Relaxed crystal structures

VGaSi2 (P4/nmm), relaxed in r2SCAN:
{"group": "P4/nmm", "origin": 2, "cell": {"a": 3.063, "c": 12.95}, "sites": [["V", "2c", 0.25, 0.25, 0.1485], ["Ga", "2c", 0.25, 0.25, 0.5604], ["Si", "2c", 0.25, 0.25, 0.749], ["Si", "2c", 0.25, 0.25, 0.9487]]}

VGaSi2 (P42/mnm), relaxed in r2SCAN:
{"group": "P4_2/mnm", "cell": {"a": 6.377, "c": 6.423}, "sites": [["V", "4f", 0.3572, 0.3572, 0], ["Ga", "4c", 0, 0.5, 0], ["Si", "8j", 0.1669, 0.1669, 0.2602]]}

VGaSi2 (Immm), relaxed in r2SCAN:
{"group": "Immm", "cell": {"a": 3.441, "b": 4.051, "c": 7.836}, "sites": [["V", "2a", 0, 0, 0], ["Ga", "2c", 0.5, 0.5, 0], ["Si", "4j", 0.5, 0, 0.2492]]}

VGaSi2 (C2), relaxed in r2SCAN:
{"group": "C2", "cell": {"a": 4.562, "b": 7.797, "c": 13.067, "beta": 97.19}, "sites": [["V", "4c", 0.282, 0.25, 0.0832], ["Si", "4c", 0.2864, 0.5807, 0.0802], ["Si", "4c", 0.2725, 0.9183, 0.0826], ["V", "4c", 0.5866, 0.0007, 0.2392], ["Si", "4c", 0.5971, 0.3295, 0.2505], ["Si", "4c", 0.5734, 0.6732, 0.2456], ["Ga", "4c", 0.8319, 0.5358, 0.4079], ["Ga", "4c", 0.8183, 0.8675, 0.4168]]}

VGaSi2 (C2), relaxed in r2SCAN:
{"group": "C2", "cell": {"a": 4.515, "b": 7.805, "c": 65.028, "beta": 90.38}, "sites": [["V", "4c", 0.2515, 0.2505, 0.0163], ["Si", "4c", 0.2573, 0.582, 0.0162], ["Si", "4c", 0.2458, 0.9191, 0.0162], ["V", "4c", 0.5046, 0.0005, 0.0487], ["Si", "4c", 0.5046, 0.3376, 0.0487], ["Si", "4c", 0.5046, 0.6635, 0.0487], ["V", "4c", 0.7577, 0.2505, 0.0812], ["Si", "4c", 0.752, 0.582, 0.0812], ["Si", "4c", 0.7634, 0.9191, 0.0812], ["V", "4c", 0.2608, 0.2506, 0.1137], ["Si", "4c", 0.2665, 0.5819, 0.1137], ["Si", "4c", 0.2551, 0.9192, 0.1137], ["V", "4c", 0.5139, 0.0005, 0.1462], ["Si", "4c", 0.5139, 0.3376, 0.1462], ["Si", "4c", 0.5139, 0.6635, 0.1462], ["V", "4c", 0.767, 0.2506, 0.1787], ["Si", "4c", 0.7613, 0.5818, 0.1787], ["Si", "4c", 0.7727, 0.9193, 0.1787], ["V", "4c", 0.27, 0.2506, 0.2112], ["Si", "4c", 0.2761, 0.5822, 0.2112], ["Si", "4c", 0.2639, 0.9189, 0.2112], ["V", "4c", 0.5233, 0.0007, 0.2436], ["Si", "4c", 0.5224, 0.3379, 0.2437], ["Si", "4c", 0.5235, 0.6634, 0.2437], ["V", "4c", 0.7766, 0.25, 0.276], ["Si", "4c", 0.7708, 0.5831, 0.2762], ["Si", "4c", 0.7819, 0.9189, 0.2763], ["V", "4c", 0.2801, 0.25, 0.3086], ["Si", "4c", 0.2776, 0.5841, 0.3093], ["Si", "4c", 0.2821, 0.9197, 0.3087], ["Ga", "4c", 0.6278, 0.2828, 0.3427], ["Ga", "4c", 0.6483, 0.6085, 0.3458], ["Ga", "4c", 0.2444, 0.2805, 0.384], ["Ga", "4c", 0.2495, 0.594, 0.3751], ["Ga", "4c", 0.7333, 0.2937, 0.4086], ["Ga", "4c", 0.7407, 0.604, 0.4196], ["Ga", "4c", 0.2439, 0.2924, 0.4541], ["Ga", "4c", 0.2461, 0.6016, 0.4428], ["Ga", "4c", 0.7465, 0.2922, 0.4771], ["Ga", "4c", 0.7493, 0.602, 0.4884]]}

VGaSi2 (P4/nmm), relaxed in r2SCAN:
{"group": "P4/nmm", "origin": 2, "cell": {"a": 3.235, "c": 10.425}, "sites": [["V", "2c", 0.25, 0.25, 0.1857], ["Ga", "2c", 0.25, 0.25, 0.4359], ["Si", "2c", 0.25, 0.25, 0.71], ["Si", "2c", 0.25, 0.25, 0.9417]]}

VGaSi2 (P4/nmm), relaxed in r2SCAN:
{"group": "P4/nmm", "origin": 2, "cell": {"a": 3.12, "c": 114.702}, "sites": [["Si", "2c", 0.25, 0.25, 0.0058], ["V", "2c", 0.25, 0.25, 0.9831], ["Si", "2c", 0.25, 0.25, 0.028], ["Si", "2c", 0.25, 0.25, 0.9605], ["V", "2c", 0.25, 0.25, 0.0506], ["Si", "2c", 0.25, 0.25, 0.9382], ["Si", "2c", 0.25, 0.25, 0.0733], ["V", "2c", 0.25, 0.25, 0.9156], ["Si", "2c", 0.25, 0.25, 0.0955], ["Si", "2c", 0.25, 0.25, 0.893], ["V", "2c", 0.25, 0.25, 0.1182], ["Si", "2c", 0.25, 0.25, 0.8707], ["Si", "2c", 0.25, 0.25, 0.1408], ["V", "2c", 0.25, 0.25, 0.8481], ["Si", "2c", 0.25, 0.25, 0.163], ["Si", "2c", 0.25, 0.25, 0.8254], ["V", "2c", 0.25, 0.25, 0.1857], ["Si", "2c", 0.25, 0.25, 0.8032], ["Si", "2c", 0.25, 0.25, 0.2083], ["V", "2c", 0.25, 0.25, 0.7806], ["Si", "2c", 0.25, 0.25, 0.2305], ["Si", "2c", 0.25, 0.25, 0.7579], ["V", "2c", 0.25, 0.25, 0.2532], ["Si", "2c", 0.25, 0.25, 0.7357], ["Si", "2c", 0.25, 0.25, 0.2758], ["V", "2c", 0.25, 0.25, 0.7131], ["Si", "2c", 0.25, 0.25, 0.298], ["Si", "2c", 0.25, 0.25, 0.6907], ["V", "2c", 0.25, 0.25, 0.3208], ["Si", "2c", 0.25, 0.25, 0.6694], ["Ga", "2c", 0.25, 0.25, 0.3446], ["Ga", "2c", 0.25, 0.25, 0.6405], ["Ga", "2c", 0.25, 0.25, 0.3767], ["Ga", "2c", 0.25, 0.25, 0.6069], ["Ga", "2c", 0.25, 0.25, 0.4093], ["Ga", "2c", 0.25, 0.25, 0.5744], ["Ga", "2c", 0.25, 0.25, 0.4423], ["Ga", "2c", 0.25, 0.25, 0.5414], ["Ga", "2c", 0.25, 0.25, 0.4752], ["Ga", "2c", 0.25, 0.25, 0.5083]]}

VGaSi2 (P-1), relaxed in r2SCAN:
{"group": "P-1", "cell": {"a": 4.512, "b": 4.524, "c": 39.164, "alpha": 88.37, "beta": 86.29, "gamma": 60.29}, "sites": [["V", "2i", 0.0155, 0.249, 0.4733], ["V", "2i", 0.0784, 0.7445, 0.3653], ["V", "2i", 0.1097, 0.2422, 0.3113], ["V", "2i", 0.1714, 0.7385, 0.204], ["V", "2i", 0.3598, 0.2592, 0.7426], ["V", "2i", 0.453, 0.2533, 0.5807], ["Ga", "2i", 0.0121, 0.3242, 0.9695], ["Ga", "2i", 0.063, 0.6526, 0.9109], ["Ga", "2i", 0.1124, 0.2918, 0.852], ["Ga", "2i", 0.2234, 0.0372, 0.1475], ["Ga", "2i", 0.3125, 1.0008, 0.0295], ["Ga", "2i", 0.3843, 0.9739, 0.9099], ["Si", "2i", 0.0322, 0.924, 0.7429], ["Si", "2i", 0.1276, 0.9162, 0.5809], ["Si", "2i", 0.1635, 0.5981, 0.7974], ["Si", "2i", 0.2219, 0.4095, 0.4191], ["Si", "2i", 0.2269, 0.0825, 0.6888], ["Si", "2i", 0.2589, 0.5924, 0.6348], ["Si", "2i", 0.3139, 0.4048, 0.2574], ["Si", "2i", 0.3208, 0.0752, 0.527], ["Si", "2i", 0.3522, 0.5731, 0.473], ["Si", "2i", 0.4161, 0.0812, 0.3652], ["Si", "2i", 0.4466, 0.5676, 0.3112], ["Si", "2i", 0.513, 0.0744, 0.203]]}
